Relaxed point defects in MgSe (P63/mmc)

Each is one defect in a periodic cell, named by the atoms that it adds and removes. Nearby atoms may have rearranged, and its site needn't be the most stable one. Unless it was free, the lattice is the bulk crystal's, which may come from another functional.

Se in place of one Mg atom (Mg47Se49, charge +2), relaxed in r2SCAN+rVV10:
96
Lattice="0 0 12.7925 11.5008 6.64 0 0 13.28 0" pbc="T T T"
Se 0 0 0
Mg 5.75 3.319 0.001
Mg 1.947 3.371 0
Mg 0 6.639 0.001
Mg 3.833 6.639 0.001
Mg 7.607 6.637 0.003
Mg 1.947 9.908 0
Mg 5.75 9.959 0.001
Mg 9.553 10.01 0.002
Mg 3.893 13.28 -0.001
Mg 7.667 13.28 0.001
Mg 9.553 16.547 0.003
Se -0.001 2.189 1.548
Se 1.895 12.185 1.547
Se 3.838 2.215 1.595
Se 1.914 5.526 1.609
Se 5.755 5.535 1.606
Se 9.606 5.544 1.557
Se 3.826 8.859 1.606
Se 7.658 8.857 1.598
Se 5.743 12.176 1.607
Se 9.585 12.163 1.608
Se 7.67 15.495 1.606
Se 11.5 15.484 1.596
Mg 1.99 3.332 3.228
Mg 5.762 3.326 3.206
Mg 0 6.623 3.207
Mg 3.834 6.639 3.212
Mg 7.619 6.695 3.227
Mg 1.891 9.889 3.228
Mg 5.736 9.968 3.207
Mg 9.508 9.972 3.229
Mg 3.88 13.337 3.228
Mg 7.667 13.28 3.212
Mg 9.608 16.528 3.227
Mg -0.001 -0.001 3.279
Se 1.923 1.109 4.794
Se 0 4.391 4.759
Se 3.85 4.427 4.814
Se 7.695 4.442 4.756
Se 1.91 7.73 4.813
Se 9.579 7.749 4.793
Se 5.74 7.76 4.813
Se 0.001 11.059 4.793
Se 3.804 11.083 4.759
Se 7.65 11.068 4.814
Se 5.759 14.4 4.814
Se 9.592 14.37 4.813
Mg 0 -0.001 6.396
Mg 1.917 3.32 6.398
Mg 5.75 3.319 6.397
Mg 0 6.639 6.397
Mg 3.833 6.639 6.397
Mg 7.665 6.639 6.397
Mg 1.917 9.958 6.397
Mg 5.75 9.959 6.397
Mg 9.582 9.959 6.397
Mg 3.835 13.28 6.398
Mg 7.667 13.279 6.397
Mg 9.583 16.597 6.397
Se 3.805 2.196 8.039
Se 1.907 5.548 7.982
Se 5.741 5.518 7.98
Se 9.577 5.529 8
Se 7.696 8.835 8.036
Se -0.001 8.887 8.035
Se 3.851 8.851 7.981
Se 11.5 8.86 8.002
Se 1.921 12.169 8.001
Se 5.76 12.158 7.982
Se 9.591 12.188 7.981
Se 7.65 15.492 7.98
Mg 0 -0.001 9.513
Mg 5.737 3.311 9.589
Mg 1.891 3.391 9.567
Mg 3.833 6.638 9.582
Mg 7.62 6.581 9.566
Mg -0.001 6.655 9.588
Mg 1.992 9.946 9.565
Mg 5.764 9.95 9.588
Mg 9.61 10.03 9.566
Mg 3.882 13.222 9.566
Mg 7.666 13.279 9.582
Mg 9.51 16.587 9.566
Se 1.894 1.093 11.238
Se 0 4.435 11.198
Se 3.83 4.423 11.189
Se 7.662 4.423 11.199
Se 5.758 7.742 11.187
Se 9.606 7.733 11.249
Se 1.916 7.755 11.187
Se 0 11.09 11.247
Se 3.842 11.061 11.197
Se 7.675 11.06 11.189
Se 5.745 14.383 11.188
Se 9.585 14.392 11.186

One Se vacancy (Mg48Se47, charge +2), relaxed in r2SCAN+rVV10:
95
Lattice="0 0 12.7925 11.5008 6.64 0 0 13.28 0" pbc="T T T"
Se 3.776 2.225 1.6
Se 1.901 5.475 1.599
Se 5.755 5.534 1.599
Se 9.625 5.569 1.599
Se 3.832 8.851 1.599
Se 7.721 8.868 1.598
Se 9.598 12.112 1.6
Se 1.873 12.213 1.599
Se 5.741 12.174 1.599
Se 7.666 15.489 1.598
Se 11.499 15.482 1.599
Mg -0.001 6.639 3.206
Mg 7.664 6.636 3.206
Mg 3.858 6.653 3.21
Mg 1.917 9.928 3.21
Mg 5.722 9.971 3.211
Mg 3.834 13.276 3.206
Mg 7.641 13.293 3.21
Mg 5.776 16.611 3.21
Mg 9.581 16.566 3.211
Mg 2.124 3.438 3.324
Mg 9.375 10.076 3.323
Mg -0.001 13.037 3.323
Se 1.874 1.13 4.717
Se -0.001 4.374 4.717
Se 9.627 7.768 4.716
Se 1.926 7.721 4.792
Se 5.765 7.762 4.793
Se 3.809 11.068 4.793
Se 5.733 14.404 4.792
Se 9.576 14.359 4.793
Se 7.692 17.709 4.792
Se 3.897 4.459 4.858
Se -0.001 10.992 4.857
Se 7.605 11.101 4.857
Mg 0 -0.001 6.421
Mg 1.915 3.317 6.421
Mg 0 6.634 6.395
Mg 7.669 6.639 6.395
Mg 3.845 6.657 6.412
Mg 1.928 9.936 6.412
Mg 5.726 9.958 6.412
Mg 9.585 9.956 6.421
Mg 3.83 13.279 6.395
Mg 7.653 13.299 6.412
Mg 5.775 16.598 6.412
Mg 9.571 16.575 6.412
Se -0.001 2.211 7.995
Se 1.903 5.528 7.996
Se 5.761 5.538 7.995
Se 9.579 5.542 7.994
Se 7.674 8.841 7.996
Se 3.832 8.85 7.994
Se 1.919 12.182 7.996
Se 5.737 12.178 7.995
Se 9.595 12.168 7.994
Se 3.824 15.481 7.994
Se 7.666 15.491 7.996
Se 11.5 15.476 7.995
Mg -0.001 -0.001 9.569
Mg 1.915 3.316 9.569
Mg -0.001 6.634 9.595
Mg 7.669 6.638 9.595
Mg 3.846 6.658 9.578
Mg 1.928 9.935 9.578
Mg 5.724 9.958 9.578
Mg 9.585 9.957 9.569
Mg 3.83 13.28 9.595
Mg 7.654 13.297 9.578
Mg 5.773 16.598 9.578
Mg 9.572 16.576 9.578
Se 3.896 4.461 11.132
Se 0.001 10.991 11.133
Se 7.603 11.099 11.133
Se 1.925 7.72 11.198
Se 5.767 7.763 11.198
Se 3.808 11.069 11.197
Se 5.735 14.403 11.198
Se 9.575 14.361 11.197
Se 7.69 17.708 11.198
Se 1.872 1.128 11.273
Se 0.001 4.374 11.274
Se 9.626 7.769 11.274
Mg 2.124 3.437 12.667
Mg 9.375 10.077 12.667
Mg 11.499 19.677 12.667
Mg 7.664 6.636 12.784
Mg 3.858 6.653 12.78
Mg 1.917 9.927 12.78
Mg 5.722 9.971 12.779
Mg 3.834 13.276 12.784
Mg 7.642 13.292 12.779
Mg 11.499 13.279 12.784
Mg 5.775 16.611 12.78
Mg 9.582 16.567 12.779

One Mg vacancy (Mg47Se48, charge -2), relaxed in r2SCAN+rVV10:
95
Lattice="0 0 12.7925 11.5008 6.64 0 0 13.28 0" pbc="T T T"
Mg 1.871 3.24 0.001
Mg 5.751 3.32 0
Mg 0 6.64 0.001
Mg 3.834 6.64 0
Mg 7.759 6.64 0.001
Mg 9.63 9.881 0
Mg 1.871 10.039 0.001
Mg 5.75 9.96 0
Mg 3.742 13.279 0
Mg 7.667 13.28 0.001
Mg 9.63 16.68 0
Se 3.831 2.212 1.607
Se -0.001 2.27 1.642
Se 1.917 5.536 1.593
Se 5.747 5.532 1.593
Se 9.535 5.506 1.641
Se 0 8.855 1.606
Se 3.836 8.85 1.593
Se 7.669 8.852 1.606
Se 1.965 12.144 1.642
Se 5.753 12.172 1.594
Se 9.583 12.177 1.594
Se 7.665 15.492 1.594
Mg 0.001 0 2.952
Mg 1.877 3.317 3.191
Mg 5.744 3.316 3.19
Mg 0 6.648 3.19
Mg 3.834 6.64 3.186
Mg 7.69 6.607 3.191
Mg 1.935 9.995 3.191
Mg 5.757 9.956 3.19
Mg 9.624 9.958 3.191
Mg 3.812 13.246 3.19
Mg 7.667 13.28 3.186
Mg 9.566 16.636 3.191
Se 1.908 1.101 4.793
Se 3.824 4.428 4.791
Se 7.644 4.413 4.83
Se 0 4.455 4.83
Se 5.755 7.737 4.79
Se 9.594 7.741 4.794
Se 1.924 7.754 4.791
Se 0.001 11.078 4.794
Se 3.859 11.052 4.83
Se 7.678 11.068 4.791
Se 5.747 14.377 4.791
Se 9.578 14.395 4.79
Mg 0 0 6.397
Mg 1.905 3.3 6.397
Mg 5.751 3.32 6.397
Mg 0 6.64 6.397
Mg 3.834 6.64 6.397
Mg 7.69 6.64 6.397
Mg 9.596 9.94 6.397
Mg 1.905 9.98 6.397
Mg 5.75 9.96 6.397
Mg 3.811 13.279 6.397
Mg 7.667 13.28 6.397
Mg 9.596 16.62 6.397
Se -0.001 2.202 8
Se 3.856 2.227 7.963
Se 1.923 5.525 8.003
Se 5.753 5.543 8.002
Se 9.594 5.539 8.001
Se 0 8.825 7.963
Se 3.823 8.851 8.002
Se 7.642 8.867 7.963
Se 1.906 12.179 8
Se 5.746 12.182 8.003
Se 9.577 12.165 8.002
Se 7.676 15.492 8.003
Mg 1.934 3.283 9.603
Mg 5.757 3.323 9.603
Mg 0 6.632 9.603
Mg 3.833 6.64 9.608
Mg 7.689 6.674 9.603
Mg 9.566 9.924 9.602
Mg 1.877 9.962 9.603
Mg 5.743 9.964 9.603
Mg 3.811 13.313 9.602
Mg 7.667 13.28 9.608
Mg 9.624 16.602 9.602
Mg -0.001 -0.001 9.842
Se 1.966 1.134 11.152
Se 0 4.425 11.187
Se 3.836 4.428 11.2
Se 7.67 4.428 11.187
Se 1.918 7.743 11.2
Se 5.748 7.748 11.2
Se 9.536 7.775 11.151
Se 0.001 11.01 11.151
Se 3.832 11.067 11.187
Se 7.665 11.069 11.2
Se 5.754 14.387 11.2
Se 9.584 14.384 11.2
